Relaxed point defects in La2Ag5Al5 (Pmmm)

Each is one defect in a periodic cell, named by the atoms that it adds and removes. Nearby atoms may have rearranged, and its site needn't be the most stable one. Unless it was free, the lattice is the bulk crystal's, which may come from another functional.

One Al vacancy (Ag20Al19La8), relaxed in PBEsol:
47
Lattice="8.7914 5.5035 0 17.5828 0 0 -8.7914 -11.0069 -9.6763" pbc="T T T"
Ag -4.448 -8.255 -8.105
Ag 8.844 -8.255 -8.105
Ag 0.003 -8.255 -8.047
Ag 4.392 -8.255 -8.047
Al -2.207 -6.893 -7.213
Al 2.198 -6.874 -7.219
Al 6.602 -6.893 -7.213
Al 10.989 -6.914 -7.206
Al 2.198 -4.093 -7.206
Al 6.585 -4.114 -7.213
Al 10.989 -4.133 -7.219
Al 15.394 -4.114 -7.213
Ag 0.003 -5.508 -6.568
Ag 4.393 -5.508 -6.568
Ag 8.794 -5.499 -6.568
Ag 13.184 -5.499 -6.568
La 4.384 -2.752 -4.854
La 17.594 -2.752 -4.854
Ag -2.198 -5.503 -4.838
Ag 2.198 -5.503 -4.838
Ag 6.594 -5.503 -4.838
Ag 10.989 -5.503 -4.838
La 8.803 -2.752 -4.822
La 13.176 -2.752 -4.822
Ag 4.393 -0.004 -3.108
Ag 8.794 0.004 -3.108
Ag 13.184 0.004 -3.108
Ag 17.586 -0.004 -3.108
Al 2.198 -1.37 -2.457
Al 6.602 -1.39 -2.464
Al 10.989 -1.411 -2.47
Al 15.376 -1.39 -2.464
Al 6.585 1.39 -2.464
Al 10.989 1.37 -2.457
Al 15.394 1.39 -2.464
Al 19.781 1.411 -2.47
Ag 8.795 2.752 -1.629
Ag 13.184 2.752 -1.629
Ag 17.635 2.752 -1.572
Ag 21.926 2.752 -1.572
La 8.719 0.019 0
La 13.26 0.019 0
Al 6.556 2.752 0
Al 10.989 2.752 0
Al 15.422 2.752 0
La 13.26 5.484 0
La 26.302 5.484 0
